Relaxed structures from a DFT study of these cases:
- tetrakis(dimethylamido)hafnium adsorbed on a full inhibitor layer of trimethylamine (bound by NMe3 → C3H8N* + ½ H2; 3.4 per nm²) on bare W(110)
- the reaction Hf(NMe2)4 → C8H23HfN4* + H* (by C-H scission; Hf(NMe2)4 = tetrakis(dimethylamido)hafnium) at a full inhibitor layer of trimethylamine (bound by NMe3 → C3H8N* + ½ H2; 3.4 per nm²) on bare W(110)
- the reaction [C3H8N]* + Hf(NMe2)4 → NMe2* + [C3H8N]Hf(NMe2)3* (Hf(NMe2)4 = tetrakis(dimethylamido)hafnium) at a full inhibitor layer of trimethylamine (bound by NMe3 → C3H8N* + ½ H2; 3.4 per nm²) on bare W(110)
- the reaction Hf(NMe2)4 → Hf(NMe2)3* + NMe2* (Hf(NMe2)4 = tetrakis(dimethylamido)hafnium) at a full inhibitor layer of trimethylamine (bound by NMe3 → C3H8N* + ½ H2; 3.4 per nm²) on bare W(110)
- tetrakis(dimethylamido)hafnium adsorbed on a full inhibitor layer of trimethylamine (bound by NMe3 → C3H8N* + ½ H2; 3.4 per nm²), less one molecule per cell, on bare W(110)
- the reaction Hf(NMe2)4 → C8H23HfN4* + H* (by C-H scission; Hf(NMe2)4 = tetrakis(dimethylamido)hafnium) at a full inhibitor layer of trimethylamine (bound by NMe3 → C3H8N* + ½ H2; 3.4 per nm²), less one molecule per cell, on bare W(110)
- the reaction [C3H8N]* + Hf(NMe2)4 → NMe2* + [C3H8N]Hf(NMe2)3* (Hf(NMe2)4 = tetrakis(dimethylamido)hafnium) at a full inhibitor layer of trimethylamine (bound by NMe3 → C3H8N* + ½ H2; 3.4 per nm²), less one molecule per cell, on bare W(110)

They can include metastable forms and reference structures, such as a clean host or a free molecule. Learned potentials proposed many of the starting structures, and made any amorphous part.

A slab (C15H40N5W84), relaxed in r2SCAN+rVV10 with the first 42 atoms held:
144
Lattice="12.9382 0 0 -5.9863 11.47 0 0 0 25" pbc="T T F"
W 3.862 0.273 6
W 11.586 0.819 6
W 6.373 1.365 6
W 1.159 1.912 6
W 8.883 2.458 6
W 3.669 3.004 6
W -1.545 3.55 6
W 6.179 4.096 6
W 0.965 4.643 6
W 8.69 5.189 6
W 3.476 5.735 6
W -1.738 6.281 6
W 5.986 6.827 6
W 0.772 7.374 6
W 8.497 7.92 6
W 3.283 8.466 6
W -1.931 9.012 6
W 5.793 9.558 6
W 0.579 10.104 6
W -4.635 10.651 6
W 3.09 11.197 6
W 0 0 8.235
W 7.724 0.546 8.235
W 2.51 1.092 8.235
W 10.235 1.639 8.235
W 5.021 2.185 8.235
W -0.193 2.731 8.235
W 7.531 3.277 8.235
W 2.317 3.823 8.235
W 10.042 4.37 8.235
W 4.828 4.916 8.235
W -0.386 5.462 8.235
W 7.338 6.008 8.235
W 2.124 6.554 8.235
W -3.09 7.101 8.235
W 4.635 7.647 8.235
W -0.579 8.193 8.235
W 7.145 8.739 8.235
W 1.931 9.285 8.235
W -3.283 9.832 8.235
W 4.441 10.378 8.235
W -0.772 10.924 8.235
W 3.859 0.268 10.479
W 11.599 0.832 10.474
W 6.367 1.363 10.481
W 1.157 1.91 10.464
W 8.893 2.458 10.459
W 3.672 3 10.479
W -1.541 3.556 10.48
W 6.177 4.095 10.481
W 0.966 4.632 10.48
W 8.677 5.188 10.479
W 3.472 5.743 10.468
W -1.737 6.271 10.463
W 5.989 6.822 10.483
W 0.775 7.381 10.48
W 8.492 7.915 10.482
W 3.278 8.463 10.48
W -1.937 9.009 10.478
W 5.782 9.557 10.461
W 0.581 10.1 10.461
W -4.634 10.646 10.483
W 3.079 11.184 10.474
W 0.006 0.024 12.618
W 7.736 0.555 12.612
W 2.496 1.071 12.641
W 10.208 1.625 12.61
W 7.537 3.245 12.643
W 2.342 3.846 12.614
W 4.82 4.875 12.629
W -3.116 7.09 12.628
W -0.592 8.189 12.614
W 7.105 8.713 12.644
W 4.469 10.415 12.609
W -0.787 10.886 12.633
W 5.003 2.123 12.74
W -0.201 2.716 12.731
W 10.06 4.361 12.656
W -0.392 5.477 12.658
W 7.316 5.96 12.744
W 2.121 6.531 12.654
W 4.629 7.691 12.653
W 1.929 9.305 12.728
W -3.314 9.797 12.746
C 4.224 0.801 14.362
C 6.492 4.619 14.356
C 2.96 7.668 14.446
C -4.151 8.465 14.355
C -1.225 4.431 14.485
H 3.153 0.755 14.708
H 6.907 3.614 14.664
H 10.616 4.357 14.714
H 5.417 4.569 14.69
H -3.703 7.485 14.69
H 4.049 7.748 14.716
H 7.708 8.386 14.677
H -1.342 11.262 14.661
N -0.613 3.124 14.924
N 2.325 8.951 14.918
N 4.944 1.869 15.091
H 10.457 2.148 15.077
N 7.201 5.686 15.102
H 2.588 6.825 15.063
N -3.497 9.58 15.079
H 4.185 9.946 15.068
H -0.89 5.242 15.16
H 6.674 0.703 15.251
H 3.25 3.056 15.344
H 1.213 4.075 15.313
H 8.827 4.403 15.341
H 0.526 7.949 15.305
H -1.738 8.486 15.334
H -5.304 10.624 15.27
H 5.468 6.81 15.373
C 3.262 9.813 15.649
C 11.382 2.271 15.658
H 11.828 1.288 15.811
C 0.551 3.349 15.791
C 1.167 8.694 15.784
H 2.809 10.792 15.805
C 6.061 1.352 15.883
H 1.081 2.404 15.913
C 8.29 5.151 15.922
C -2.402 9.113 15.931
H 0.608 9.622 15.903
C -4.446 10.35 15.888
C 4.061 2.657 15.951
C 6.31 6.461 15.964
H 6.677 2.179 16.239
H 8.976 5.952 16.206
H -1.845 9.969 16.316
H -3.963 11.259 16.252
H 4.621 3.486 16.387
H 6.844 7.324 16.367
H 11.128 2.731 16.625
H 3.524 9.352 16.614
H 5.686 0.786 16.75
H -4.782 9.755 16.75
H 3.659 2.036 16.765
H 0.226 3.727 16.771
H 7.887 4.683 16.832
H 5.95 5.844 16.8
H 1.501 8.327 16.765
H -2.799 8.537 16.781

A slab (C23H64HfN9W84), relaxed in r2SCAN+rVV10 with the first 42 atoms held:
181
Lattice="12.9382 0 0 -5.9863 11.47 0 0 0 30" pbc="T T F"
W 3.862 0.273 6
W 11.586 0.819 6
W 6.373 1.365 6
W 1.159 1.912 6
W 8.883 2.458 6
W 3.669 3.004 6
W -1.545 3.55 6
W 6.179 4.096 6
W 0.965 4.643 6
W 8.69 5.189 6
W 3.476 5.735 6
W -1.738 6.281 6
W 5.986 6.827 6
W 0.772 7.374 6
W 8.497 7.92 6
W 3.283 8.466 6
W -1.931 9.012 6
W 5.793 9.558 6
W 0.579 10.104 6
W -4.635 10.651 6
W 3.09 11.197 6
W 0 0 8.235
W 7.724 0.546 8.235
W 2.51 1.092 8.235
W 10.235 1.639 8.235
W 5.021 2.185 8.235
W -0.193 2.731 8.235
W 7.531 3.277 8.235
W 2.317 3.823 8.235
W 10.042 4.37 8.235
W 4.828 4.916 8.235
W -0.386 5.462 8.235
W 7.338 6.008 8.235
W 2.124 6.554 8.235
W -3.09 7.101 8.235
W 4.635 7.647 8.235
W -0.579 8.193 8.235
W 7.145 8.739 8.235
W 1.931 9.285 8.235
W -3.283 9.832 8.235
W 4.441 10.378 8.235
W -0.772 10.924 8.235
W 3.856 0.273 10.47
W 11.596 0.839 10.485
W 6.366 1.366 10.474
W 1.141 1.887 10.503
W 8.894 2.463 10.457
W 3.666 3 10.477
W -1.54 3.552 10.482
W 6.178 4.093 10.474
W 0.969 4.629 10.476
W 8.686 5.192 10.483
W 3.471 5.743 10.464
W -1.74 6.267 10.462
W 5.987 6.817 10.466
W 0.775 7.386 10.479
W 8.492 7.903 10.484
W 3.277 8.462 10.479
W -1.934 8.999 10.476
W 5.8 9.57 10.48
W 0.577 10.104 10.451
W -4.637 10.663 10.467
W 3.084 11.19 10.462
W 7.732 0.551 12.601
W 10.203 1.615 12.609
W 7.539 3.25 12.637
W 2.362 3.834 12.614
W 10.061 4.372 12.649
W 4.839 4.878 12.614
W -0.347 5.514 12.604
W -0.586 8.201 12.621
W 7.078 8.727 12.574
W -3.287 9.785 12.633
W 4.429 10.413 12.594
W -0.784 10.901 12.627
W 2.521 1.045 12.654
W 5.011 2.124 12.731
W 7.342 6.005 12.748
W 2.165 6.536 12.682
W -3.114 7.137 12.718
W 4.599 7.697 12.651
W 1.914 9.323 12.709
W -0.205 2.715 12.762
W -5.965 11.461 12.844
C -1.235 4.354 14.298
C 6.451 4.606 14.309
C 4.292 0.791 14.361
C 2.988 7.536 14.528
H 6.869 3.601 14.618
H 5.371 4.557 14.646
H 4.073 7.862 14.633
H -3.551 9.457 14.6
H -1.229 11.262 14.644
H 3.237 0.697 14.721
H -2.283 4.489 14.695
H -0.692 5.274 14.672
C -3.216 8.357 14.662
N 2.212 8.768 14.915
N -0.626 3.172 14.984
N 7.045 11.077 14.989
N 4.987 1.876 15.095
H 10.366 2.388 15.101
N 7.168 5.657 15.06
H 3.797 10.119 15.144
H 6.745 0.756 15.249
H 0.509 7.582 15.166
H -4.11 7.95 15.186
H 5.705 9.482 15.176
H 8.776 4.364 15.343
H 2.892 6.779 15.33
H 5.424 6.765 15.271
H 1.527 1.075 15.412
H 3.236 2.98 15.353
H 1.123 4.259 15.363
H -1.988 6.347 15.644
N -2.083 8.416 15.618
C 11.291 2.394 15.696
C 1.037 8.379 15.694
C 2.971 9.718 15.73
H 11.609 1.36 15.796
H 0.373 9.236 15.788
C 6.297 10.191 15.766
C 0.926 0.3 15.893
C 6.114 1.383 15.886
C 0.412 3.642 15.918
C 8.202 5.088 15.92
C 6.286 6.488 15.869
C 4.081 2.635 15.953
H 2.322 10.556 15.991
H -2.294 10.446 16.091
H 6.824 7.389 16.16
H 6.708 2.223 16.251
H 8.854 5.879 16.279
C -1.93 7.177 16.341
H 0.938 2.801 16.361
H 4.602 3.503 16.364
H 6.973 9.559 16.44
H 5.553 10.73 16.456
H -4.378 11.079 16.454
H 3.345 9.228 16.647
C -2.224 9.48 16.59
H 5.752 0.797 16.746
H 0.32 0.865 16.674
H 11.076 2.847 16.677
H -0.051 4.237 16.719
H 1.35 8.02 16.689
H 3.729 2.008 16.787
H 7.738 4.58 16.781
H 5.962 5.945 16.773
H -0.968 7.15 16.861
H -2.721 7.052 17.11
H -3.132 9.343 17.216
H -1.357 9.497 17.26
H 10.474 0.94 18.002
H 3.161 11.25 18.12
H 2.432 0.66 18.348
H 8.126 7.418 18.335
H 6.45 7.987 18.294
Hf 6.803 10.843 18.323
H 1.997 2.372 18.477
C 9.998 0.208 18.667
C 7.366 7.982 18.895
C 1.928 1.399 18.983
N 4.956 10.651 19.076
N 0.552 1.019 19.241
N 7.802 9.333 19.192
H 3.518 9.152 19.445
H 9.606 0.761 19.531
H -0.135 2.98 19.62
H -3.136 8.818 19.623
H 7.142 7.427 19.817
H 2.506 1.466 19.916
C 4.348 9.67 19.947
C -0.119 1.984 20.086
C -3.988 9.349 20.071
H 11.791 1.677 20.277
H 5.083 8.927 20.256
H -3.681 10.374 20.282
H 3.941 10.143 20.851
H -4.218 8.859 21.027
H 0.39 2.084 21.054

A slab (C23H64HfN9W84), relaxed in r2SCAN+rVV10 with the first 42 atoms held:
181
Lattice="12.9382 0 0 -5.9863 11.47 0 0 0 30" pbc="T T F"
W 3.862 0.273 6
W 11.586 0.819 6
W 6.373 1.365 6
W 1.159 1.912 6
W 8.883 2.458 6
W 3.669 3.004 6
W -1.545 3.55 6
W 6.179 4.096 6
W 0.965 4.643 6
W 8.69 5.189 6
W 3.476 5.735 6
W -1.738 6.281 6
W 5.986 6.827 6
W 0.772 7.374 6
W 8.497 7.92 6
W 3.283 8.466 6
W -1.931 9.012 6
W 5.793 9.558 6
W 0.579 10.104 6
W -4.635 10.651 6
W 3.09 11.197 6
W 0 0 8.235
W 7.724 0.546 8.235
W 2.51 1.092 8.235
W 10.235 1.639 8.235
W 5.021 2.185 8.235
W -0.193 2.731 8.235
W 7.531 3.277 8.235
W 2.317 3.823 8.235
W 10.042 4.37 8.235
W 4.828 4.916 8.235
W -0.386 5.462 8.235
W 7.338 6.008 8.235
W 2.124 6.554 8.235
W -3.09 7.101 8.235
W 4.635 7.647 8.235
W -0.579 8.193 8.235
W 7.145 8.739 8.235
W 1.931 9.285 8.235
W -3.283 9.832 8.235
W 4.441 10.378 8.235
W -0.772 10.924 8.235
W 3.861 0.275 10.468
W 11.595 0.839 10.472
W 6.369 1.366 10.482
W 1.152 1.895 10.477
W 8.891 2.466 10.458
W 3.674 3.001 10.477
W -1.543 3.553 10.473
W 6.18 4.096 10.48
W 0.97 4.628 10.473
W 8.689 5.194 10.494
W 3.471 5.739 10.461
W -1.737 6.263 10.462
W 5.997 6.828 10.48
W 0.773 7.383 10.475
W 8.485 7.902 10.5
W 3.274 8.464 10.475
W -1.932 8.995 10.474
W 5.801 9.559 10.481
W 0.576 10.103 10.459
W -4.643 10.652 10.475
W 3.076 11.19 10.462
W 7.714 0.56 12.615
W 2.519 1.046 12.65
W 10.199 1.632 12.595
W 7.544 3.264 12.642
W 2.367 3.823 12.603
W 4.845 4.88 12.616
W -0.349 5.487 12.602
W 4.59 7.69 12.632
W -0.587 8.189 12.616
W -3.245 9.779 12.606
W 4.393 10.411 12.57
W -0.777 10.91 12.643
W 0.017 0.003 12.72
W 5.009 2.123 12.744
W -0.2 2.68 12.737
W 10.074 4.368 12.663
W 2.176 6.519 12.665
W -3.097 7.117 12.721
W 7.052 8.779 12.698
W 1.885 9.308 12.729
W 7.349 6.043 12.765
C 6.457 4.637 14.322
C 4.254 0.814 14.384
C -1.149 4.333 14.363
C 3.005 7.498 14.54
H -3.394 9.424 14.542
H 4.79 9.747 14.534
N 6.845 10.262 14.535
H 6.864 3.625 14.623
C -3.15 8.312 14.636
H 5.38 4.598 14.665
H 4.055 7.884 14.661
H -1.299 11.277 14.672
H 3.193 0.78 14.752
H -2.2 4.394 14.752
H -0.622 5.205 14.821
N -0.533 3.085 14.91
N 2.089 8.626 14.94
N 4.993 1.881 15.099
H 10.54 2.11 15.091
N 7.193 5.676 15.067
H 0.568 7.184 15.062
H -4.078 7.976 15.145
H 6.717 0.696 15.24
H 1.296 4.059 15.239
C 5.579 10.108 15.22
H -4.202 10.896 15.238
H 8.798 4.363 15.327
H 2.952 6.701 15.306
H 5.513 6.881 15.303
H 3.325 3.102 15.372
H 3.213 10.372 15.365
C 0.958 8.018 15.648
N -2.041 8.355 15.614
C -5.174 10.607 15.623
C 11.437 2.317 15.691
H -2.006 6.282 15.654
H 5.249 11.031 15.711
C 0.628 3.37 15.767
H 0.172 8.756 15.758
C 6.12 1.356 15.876
C 8.223 5.078 15.918
C 6.343 6.523 15.903
C 2.62 9.631 15.885
H 11.89 1.381 16.006
H 1.152 2.434 15.963
C 4.129 2.676 15.971
H 5.622 9.315 15.985
H -2.271 10.387 16.113
H 6.75 2.18 16.217
H -5.564 11.46 16.197
H 8.873 5.858 16.299
C -1.934 7.117 16.345
H 6.927 7.377 16.251
H -5.062 9.767 16.324
H 1.772 10.152 16.332
H 4.709 3.486 16.418
H 11.148 2.89 16.586
H 1.297 7.651 16.63
C -2.164 9.419 16.598
H 0.297 3.813 16.715
H 3.195 9.145 16.686
H 5.753 0.796 16.751
H 3.713 2.054 16.778
H 7.751 4.554 16.764
H 5.968 5.959 16.77
H -0.984 7.069 16.884
H 9.46 0.549 17.009
H -2.735 7.024 17.104
H -1.269 9.445 17.228
H -3.034 9.268 17.263
H 9.237 2.091 17.836
C 9.414 1.026 17.999
H -2.475 4.821 18.129
H 5.026 10.29 18.113
H 2.401 0.137 18.201
H -0.05 5.537 18.174
H 8.54 0.612 18.521
H -5.095 10.753 18.525
N 10.627 0.813 18.753
C 4.874 10.875 19.032
C -4.34 11.4 18.974
C -2.271 4.416 19.133
C 0.053 5.016 19.137
H 1.075 4.635 19.193
H 9.953 3.602 19.315
N -0.904 3.942 19.262
H 2.779 2.382 19.358
N 1.051 1.148 19.468
Hf -0.801 1.939 19.473
H 4.039 10.43 19.589
H 5.769 10.745 19.658
H -3.84 10.84 19.778
H -2.497 5.202 19.866
H -0.078 5.767 19.928
C 2.03 2.026 20.083
H 1.543 2.906 20.523
H 2.563 1.523 20.901

A slab (C20H56HfN8W84), relaxed in r2SCAN+rVV10 with the first 42 atoms held:
169
Lattice="12.9382 0 0 -5.9863 11.47 0 0 0 30" pbc="T T F"
W 3.862 0.273 6
W 11.586 0.819 6
W 6.373 1.365 6
W 1.159 1.912 6
W 8.883 2.458 6
W 3.669 3.004 6
W -1.545 3.55 6
W 6.179 4.096 6
W 0.965 4.643 6
W 8.69 5.189 6
W 3.476 5.735 6
W -1.738 6.281 6
W 5.986 6.827 6
W 0.772 7.374 6
W 8.497 7.92 6
W 3.283 8.466 6
W -1.931 9.012 6
W 5.793 9.558 6
W 0.579 10.104 6
W -4.635 10.651 6
W 3.09 11.197 6
W 0 0 8.235
W 7.724 0.546 8.235
W 2.51 1.092 8.235
W 10.235 1.639 8.235
W 5.021 2.185 8.235
W -0.193 2.731 8.235
W 7.531 3.277 8.235
W 2.317 3.823 8.235
W 10.042 4.37 8.235
W 4.828 4.916 8.235
W -0.386 5.462 8.235
W 7.338 6.008 8.235
W 2.124 6.554 8.235
W -3.09 7.101 8.235
W 4.635 7.647 8.235
W -0.579 8.193 8.235
W 7.145 8.739 8.235
W 1.931 9.285 8.235
W -3.283 9.832 8.235
W 4.441 10.378 8.235
W -0.772 10.924 8.235
W 3.859 0.27 10.483
W 11.599 0.833 10.475
W 6.367 1.356 10.471
W 1.156 1.91 10.464
W 8.887 2.462 10.47
W 3.664 2.995 10.469
W -1.544 3.554 10.484
W 6.171 4.083 10.471
W 0.963 4.634 10.483
W 8.685 5.193 10.465
W 3.478 5.742 10.472
W -1.742 6.27 10.474
W 5.994 6.829 10.467
W 0.776 7.384 10.48
W 8.502 7.925 10.48
W 3.28 8.462 10.485
W -1.935 9.01 10.481
W 5.785 9.554 10.468
W 0.582 10.102 10.463
W -4.634 10.646 10.483
W 3.081 11.184 10.476
W 0.01 0.022 12.614
W 7.745 0.544 12.611
W 2.508 1.086 12.64
W 10.212 1.612 12.62
W 7.563 3.26 12.614
W 2.33 3.849 12.61
W 4.824 4.904 12.598
W -0.391 5.494 12.65
W 7.308 5.946 12.625
W -3.128 7.098 12.647
W -0.59 8.197 12.614
W 4.478 10.4 12.619
W -0.784 10.907 12.636
W 5.036 2.181 12.739
W -0.205 2.723 12.741
W 10.038 4.361 12.68
W 2.129 6.531 12.662
W 4.64 7.668 12.672
W 7.119 8.702 12.655
W 1.943 9.308 12.732
W -3.308 9.813 12.756
C 4.257 0.86 14.394
C -1.256 4.37 14.442
C -4.141 8.471 14.375
C 3.003 7.605 14.475
H -3.684 7.506 14.741
H 7.721 8.387 14.706
H -1.273 11.355 14.722
H 3.201 0.829 14.765
H 10.608 4.372 14.78
H 4.093 7.654 14.759
N -0.613 3.099 14.928
N 2.354 8.893 14.921
N 4.99 1.996 14.996
H -0.807 5.232 14.979
H 10.469 2.103 15.091
H 2.622 6.773 15.096
N -3.503 9.619 15.066
H 4.206 9.899 15.085
H 6.734 0.855 15.21
H 3.246 3.112 15.243
H 7.378 6.245 15.203
H -5.332 10.631 15.247
H 1.192 4.099 15.302
H 0.543 7.902 15.294
H -1.706 8.592 15.345
C 11.395 2.236 15.667
C 3.276 9.769 15.657
H 11.854 1.26 15.82
C 6.173 1.61 15.768
C 4.146 2.874 15.808
C 0.545 3.368 15.793
C 1.194 8.629 15.786
H 2.813 10.747 15.794
H 1.095 2.437 15.932
H 6.811 2.487 15.9
C -2.399 9.194 15.934
H 0.645 9.561 15.93
C -4.467 10.381 15.867
H 4.687 3.8 16.006
H 6.218 5.276 16.102
H 6.047 8.262 16.096
C 7.169 5.82 16.205
H -4.001 11.302 16.221
H -1.876 10.073 16.315
H 7.955 5.079 16.399
H 11.139 2.697 16.633
H 3.528 9.324 16.63
H 5.875 1.211 16.749
H -1.5 6.599 16.745
H -4.792 9.781 16.728
H 3.887 2.385 16.759
H 0.213 3.758 16.765
H 1.526 8.233 16.757
H -2.788 8.608 16.778
H -2.778 5.393 16.909
H 5.035 7.176 17.049
C 5.992 7.724 17.056
N 7.109 6.824 17.242
C -2.024 5.955 17.47
H -1.287 5.229 17.849
H 5.952 8.464 17.86
N -2.629 6.71 18.544
H 6.679 3.191 18.56
H -1.155 8.23 18.597
H 5.917 4.757 18.882
Hf 8.296 6.553 18.884
H -4.361 9.255 19.007
H 9.004 2.825 19.245
C 6.634 4.029 19.273
C -1.649 7.497 19.256
N 7.935 4.638 19.464
H -0.854 6.865 19.68
C 8.908 3.677 19.937
H 7.164 9.849 19.889
H 9.891 4.144 20.037
C 8.059 9.215 19.977
H -2.114 8.044 20.08
H 6.229 3.632 20.216
N 7.732 7.848 20.328
H -4.209 9.684 20.713
H 8.628 3.264 20.918
C 7.071 7.74 21.606
H 6.13 8.309 21.625
H 6.84 6.696 21.822
H 7.699 8.125 22.423

A slab (C20H56HfN8W84), relaxed in r2SCAN+rVV10 with the first 42 atoms held:
169
Lattice="12.9382 0 0 -5.9863 11.47 0 0 0 30" pbc="T T F"
W 3.862 0.273 6
W 11.586 0.819 6
W 6.373 1.365 6
W 1.159 1.912 6
W 8.883 2.458 6
W 3.669 3.004 6
W -1.545 3.55 6
W 6.179 4.096 6
W 0.965 4.643 6
W 8.69 5.189 6
W 3.476 5.735 6
W -1.738 6.281 6
W 5.986 6.827 6
W 0.772 7.374 6
W 8.497 7.92 6
W 3.283 8.466 6
W -1.931 9.012 6
W 5.793 9.558 6
W 0.579 10.104 6
W -4.635 10.651 6
W 3.09 11.197 6
W 0 0 8.235
W 7.724 0.546 8.235
W 2.51 1.092 8.235
W 10.235 1.639 8.235
W 5.021 2.185 8.235
W -0.193 2.731 8.235
W 7.531 3.277 8.235
W 2.317 3.823 8.235
W 10.042 4.37 8.235
W 4.828 4.916 8.235
W -0.386 5.462 8.235
W 7.338 6.008 8.235
W 2.124 6.554 8.235
W -3.09 7.101 8.235
W 4.635 7.647 8.235
W -0.579 8.193 8.235
W 7.145 8.739 8.235
W 1.931 9.285 8.235
W -3.283 9.832 8.235
W 4.441 10.378 8.235
W -0.772 10.924 8.235
W 3.858 0.269 10.483
W 11.599 0.833 10.474
W 6.368 1.357 10.471
W 1.156 1.911 10.464
W 8.889 2.462 10.471
W 3.664 2.996 10.468
W -1.543 3.554 10.485
W 6.171 4.083 10.47
W 0.962 4.635 10.484
W 8.686 5.193 10.465
W 3.477 5.742 10.472
W -1.741 6.27 10.475
W 5.993 6.829 10.464
W 0.775 7.384 10.48
W 8.502 7.925 10.479
W 3.278 8.462 10.486
W -1.936 9.009 10.481
W 5.784 9.554 10.467
W 0.58 10.102 10.464
W -4.634 10.646 10.482
W 3.081 11.184 10.476
W 0.011 0.022 12.613
W 7.745 0.543 12.609
W 2.509 1.089 12.64
W 10.212 1.612 12.621
W 7.565 3.263 12.616
W 2.332 3.851 12.608
W 4.831 4.905 12.599
W 7.309 5.944 12.619
W -0.592 8.199 12.615
W 4.478 10.399 12.619
W -0.787 10.906 12.636
W 5.039 2.178 12.733
W -0.204 2.722 12.74
W 10.039 4.362 12.684
W -0.391 5.499 12.652
W 2.13 6.531 12.663
W -3.135 7.097 12.651
W 4.64 7.665 12.671
W 7.117 8.698 12.651
W 1.945 9.308 12.733
W -3.312 9.813 12.761
C 4.257 0.88 14.4
C -1.254 4.364 14.442
C -4.16 8.468 14.38
C 3.005 7.599 14.479
H 7.702 8.392 14.711
H -1.281 11.373 14.726
H 3.205 0.867 14.779
H 10.62 4.375 14.805
H -3.71 7.503 14.751
H 4.094 7.649 14.765
N -0.601 3.098 14.927
N 2.362 8.889 14.923
N 5.015 2.01 14.981
H -0.788 5.234 14.955
H 10.487 2.091 15.09
H 2.622 6.768 15.101
N -3.515 9.623 15.053
H 4.218 9.888 15.088
H 6.723 0.818 15.201
H 3.292 3.159 15.239
H -5.354 10.617 15.231
H 1.2 4.108 15.301
H 0.546 7.908 15.29
H -1.732 8.572 15.345
H 6.289 6.85 15.644
C 6.198 1.608 15.745
C 11.414 2.226 15.663
C 3.29 9.756 15.662
H 11.88 1.251 15.809
H 6.867 2.464 15.841
C 4.211 2.937 15.78
C 0.556 3.374 15.793
C 1.198 8.633 15.784
C -4.476 10.4 15.847
H 2.832 10.734 15.813
H 1.112 2.447 15.933
H 4.771 3.866 15.905
C -2.405 9.21 15.919
H 0.652 9.566 15.924
H 7.752 4.902 16.077
H -4.018 11.341 16.154
H -1.863 10.093 16.262
H 11.158 2.678 16.633
H -2.678 6.038 16.588
H 3.546 9.298 16.629
H 5.902 1.246 16.741
C 6.17 6.986 16.731
H -4.767 9.829 16.739
H 3.983 2.5 16.763
H 0.223 3.763 16.765
H 1.524 8.236 16.757
H -2.785 8.668 16.795
H 6.061 8.057 16.923
H 5.225 6.49 17.009
H -1.074 6.637 17.022
C 7.527 5.048 17.147
H 6.657 4.42 17.396
C -1.941 6.07 17.397
N 7.292 6.446 17.463
H -1.595 5.039 17.577
H 8.383 4.654 17.717
N -2.498 6.665 18.588
H -3.662 10.971 18.647
H 6.781 10.428 18.705
Hf 8.486 7.126 18.944
N -4.55 9.138 19.221
H -2.539 9.708 19.176
H -0.67 7.387 19.371
H 6.308 8.872 19.405
C -3.524 10.142 19.359
C 7.06 9.669 19.454
C -1.522 6.75 19.654
H 6.829 4.679 19.92
H -1.118 5.762 19.924
H 6.973 10.136 20.447
H -3.521 10.585 20.367
H -1.966 7.179 20.558
N 7.892 6.304 20.722
C 7.106 5.102 20.889
H 7.654 4.327 21.448
H 6.174 5.299 21.442
H 8.806 7.815 21.86
C 8.253 6.881 21.999
H 8.882 6.204 22.597
H 7.364 7.115 22.605
